Relaxed surfaces of Ni3Ag2Pt4Rh2 (R-3m)

Miller indices refer to the conventional cell with roughly a = 2.7 Å, c = 72.6 Å. A slab's termination, or an adsorbate's site, needn't be the most stable one. Unless it was free, the lattice is the bulk crystal's, which may come from another functional.

A (0001) slab (2 Ag, 3 Ni, 4 Pt and 2 Rh atoms, net moment 1.6 μB), relaxed in RPBE:
11
Lattice="2.7702 0 0 -1.3851 2.3991 0 0 0 36.5057" pbc="T T F"
Ag 0 0 7.188
Pt 1.385 0.8 9.704
Ni 0 1.599 11.808
Pt 0 0 13.9
Rh 1.385 0.8 16.219
Ni 0 1.599 18.253
Rh 0 0 20.286
Pt 1.385 0.8 22.605
Ni 0 1.599 24.697
Pt 0 0 26.802
Ag 1.385 0.8 29.318

A (0001) slab with O added as an adsorbate (14 Ag, 21 Ni, 1 O, 28 Pt and 14 Rh atoms, net moment 8 μB), relaxed in RPBE with the first 42 atoms held:
78
Lattice="-1.3851 7.1973 0 -6.9256 2.3991 0 0 0 36.5057" pbc="T T F"
Ag 0 0 5.938
Ag -4.155 2.399 5.938
Ag -1.385 2.399 5.938
Ag -5.54 4.798 5.938
Ag -2.77 4.798 5.938
Ag -6.926 7.197 5.938
Ag -4.155 7.197 5.938
Pt -1.385 0.8 8.454
Pt -5.54 3.199 8.454
Pt -2.77 3.199 8.454
Pt -6.926 5.598 8.454
Pt -4.155 5.598 8.454
Pt -1.385 5.598 8.454
Pt -5.54 7.997 8.454
Ni -2.77 1.599 10.558
Ni -6.926 3.998 10.558
Ni -4.155 3.998 10.558
Ni -1.385 3.998 10.558
Ni -5.54 6.398 10.558
Ni -2.77 6.398 10.558
Ni -6.926 8.797 10.558
Pt 0 0 12.65
Pt -4.155 2.399 12.65
Pt -1.385 2.399 12.65
Pt -5.54 4.798 12.65
Pt -2.77 4.798 12.65
Pt -6.926 7.197 12.65
Pt -4.155 7.197 12.65
Rh -1.385 0.8 14.969
Rh -5.54 3.199 14.969
Rh -2.77 3.199 14.969
Rh -6.926 5.598 14.969
Rh -4.155 5.598 14.969
Rh -1.385 5.598 14.969
Rh -5.54 7.997 14.969
Ni -2.77 1.599 17.003
Ni -6.926 3.998 17.003
Ni -4.155 3.998 17.003
Ni -1.385 3.998 17.003
Ni -5.54 6.398 17.003
Ni -2.77 6.398 17.003
Ni -6.926 8.797 17.003
Rh -6.925 2.4 19.043
Rh -4.157 2.399 19.038
Rh -1.385 2.4 19.038
Rh -5.54 4.798 19.039
Rh -2.771 4.798 19.043
Rh -6.925 7.196 19.043
Rh -4.155 7.196 19.038
Pt -1.384 0.799 21.362
Pt -5.535 3.198 21.365
Pt -2.77 3.2 21.362
Pt -6.929 5.594 21.365
Pt -4.157 5.603 21.365
Pt -1.385 5.598 21.359
Pt -5.542 7.997 21.362
Ni -2.77 1.599 23.438
Ni -6.911 3.976 23.459
Ni -4.143 4.023 23.459
Ni -1.381 4.031 23.465
Ni -5.568 6.396 23.459
Ni -2.744 6.377 23.465
Ni -6.956 8.784 23.465
Pt -4.153 2.397 25.528
Pt -1.388 2.398 25.528
Pt -4.155 7.2 25.528
Pt -5.54 4.798 25.563
Pt -2.766 4.787 25.609
Pt -6.918 7.207 25.609
Pt -1.397 7.199 25.609
Ag -5.531 3.202 28.038
Ag -6.927 5.588 28.038
Ag -4.163 5.605 28.038
Ag -1.346 0.779 28.08
Ag -2.772 3.243 28.08
Ag -1.385 5.598 28.106
Ag -5.578 7.974 28.08
O -2.77 1.599 29.49

A (0001) slab with O added as an adsorbate (14 Ag, 21 Ni, 1 O, 28 Pt and 14 Rh atoms, net moment 8.1 μB), relaxed in RPBE with the first 42 atoms held:
78
Lattice="-1.3851 7.1973 0 -6.9256 2.3991 0 0 0 36.5057" pbc="T T F"
Ag 0 0 5.938
Ag -4.155 2.399 5.938
Ag -1.385 2.399 5.938
Ag -5.54 4.798 5.938
Ag -2.77 4.798 5.938
Ag -6.926 7.197 5.938
Ag -4.155 7.197 5.938
Pt -1.385 0.8 8.454
Pt -5.54 3.199 8.454
Pt -2.77 3.199 8.454
Pt -6.926 5.598 8.454
Pt -4.155 5.598 8.454
Pt -1.385 5.598 8.454
Pt -5.54 7.997 8.454
Ni -2.77 1.599 10.558
Ni -6.926 3.998 10.558
Ni -4.155 3.998 10.558
Ni -1.385 3.998 10.558
Ni -5.54 6.398 10.558
Ni -2.77 6.398 10.558
Ni -6.926 8.797 10.558
Pt 0 0 12.65
Pt -4.155 2.399 12.65
Pt -1.385 2.399 12.65
Pt -5.54 4.798 12.65
Pt -2.77 4.798 12.65
Pt -6.926 7.197 12.65
Pt -4.155 7.197 12.65
Rh -1.385 0.8 14.969
Rh -5.54 3.199 14.969
Rh -2.77 3.199 14.969
Rh -6.926 5.598 14.969
Rh -4.155 5.598 14.969
Rh -1.385 5.598 14.969
Rh -5.54 7.997 14.969
Ni -2.77 1.599 17.003
Ni -6.926 3.998 17.003
Ni -4.155 3.998 17.003
Ni -1.385 3.998 17.003
Ni -5.54 6.398 17.003
Ni -2.77 6.398 17.003
Ni -6.926 8.797 17.003
Rh 0 0 19.038
Rh -4.156 2.4 19.04
Rh -1.385 2.398 19.04
Rh -5.541 4.798 19.041
Rh -2.769 4.798 19.04
Rh -6.926 7.198 19.041
Rh -4.155 7.197 19.041
Pt -1.383 0.8 21.366
Pt -5.541 3.197 21.366
Pt -2.77 3.199 21.361
Pt -6.926 5.599 21.361
Pt -4.156 5.597 21.361
Pt -1.386 5.599 21.366
Pt -5.539 7.996 21.361
Ni -2.776 1.603 23.458
Ni -6.921 4.017 23.458
Ni -4.149 4.002 23.458
Ni -1.385 3.991 23.458
Ni -5.54 6.398 23.462
Ni -2.789 6.392 23.458
Ni -6.911 8.783 23.458
Pt 0 0 25.541
Pt -4.165 2.405 25.568
Pt -1.386 2.387 25.568
Pt -5.535 4.792 25.572
Pt -2.76 4.803 25.568
Pt -6.934 7.196 25.572
Pt -4.152 7.205 25.572
Ag -2.77 3.199 28.003
Ag -6.923 5.597 28.032
Ag -4.156 5.6 28.032
Ag -5.542 7.995 28.032
Ag -1.414 0.814 28.155
Ag -5.514 3.216 28.155
Ag -1.383 5.566 28.155
O 0 0 29.592

A (0001) slab with O2H added as an adsorbate (14 Ag, 1 H, 21 Ni, 2 O, 28 Pt and 14 Rh atoms, net moment 7.8 μB), relaxed in RPBE with the first 42 atoms held:
80
Lattice="-1.3851 7.1973 0 -6.9256 2.3991 0 0 0 36.5057" pbc="T T F"
Ag 0 0 5.938
Ag -4.155 2.399 5.938
Ag -1.385 2.399 5.938
Ag -5.54 4.798 5.938
Ag -2.77 4.798 5.938
Ag -6.926 7.197 5.938
Ag -4.155 7.197 5.938
Pt -1.385 0.8 8.454
Pt -5.54 3.199 8.454
Pt -2.77 3.199 8.454
Pt -6.926 5.598 8.454
Pt -4.155 5.598 8.454
Pt -1.385 5.598 8.454
Pt -5.54 7.997 8.454
Ni -2.77 1.599 10.558
Ni -6.926 3.998 10.558
Ni -4.155 3.998 10.558
Ni -1.385 3.998 10.558
Ni -5.54 6.398 10.558
Ni -2.77 6.398 10.558
Ni -6.926 8.797 10.558
Pt 0 0 12.65
Pt -4.155 2.399 12.65
Pt -1.385 2.399 12.65
Pt -5.54 4.798 12.65
Pt -2.77 4.798 12.65
Pt -6.926 7.197 12.65
Pt -4.155 7.197 12.65
Rh -1.385 0.8 14.969
Rh -5.54 3.199 14.969
Rh -2.77 3.199 14.969
Rh -6.926 5.598 14.969
Rh -4.155 5.598 14.969
Rh -1.385 5.598 14.969
Rh -5.54 7.997 14.969
Ni -2.77 1.599 17.003
Ni -6.926 3.998 17.003
Ni -4.155 3.998 17.003
Ni -1.385 3.998 17.003
Ni -5.54 6.398 17.003
Ni -2.77 6.398 17.003
Ni -6.926 8.797 17.003
Rh -0.001 0.001 19.039
Rh -4.156 2.398 19.038
Rh -1.386 2.399 19.038
Rh -5.54 4.798 19.039
Rh -2.771 4.798 19.04
Rh -6.924 7.198 19.04
Rh -4.155 7.199 19.036
Pt -1.387 0.798 21.363
Pt -5.54 3.199 21.361
Pt -2.768 3.201 21.362
Pt -6.925 5.597 21.36
Pt -4.157 5.6 21.361
Pt -1.384 5.598 21.36
Pt -5.542 8.001 21.367
Ni -4.154 3.986 23.45
Ni -2.767 1.611 23.457
Ni -6.935 3.994 23.454
Ni -1.364 3.998 23.461
Ni -5.546 6.406 23.454
Ni -2.765 6.395 23.457
Ni -6.942 8.806 23.468
Pt -5.543 4.797 25.536
Pt -2.765 4.795 25.545
Pt -0.012 0.005 25.585
Pt -4.153 2.395 25.573
Pt -1.388 2.396 25.579
Pt -6.917 7.204 25.583
Pt -4.156 7.202 25.558
Ag -5.547 3.191 28.031
Ag -6.92 5.584 28.035
Ag -4.158 5.569 27.988
Ag -1.372 0.777 28.15
Ag -2.769 3.211 28.063
Ag -1.382 5.585 28.055
Ag -5.551 7.979 28.123
O -4.174 8.038 30.038
O -2.69 2.202 30.624
H -3.478 2.2 31.202
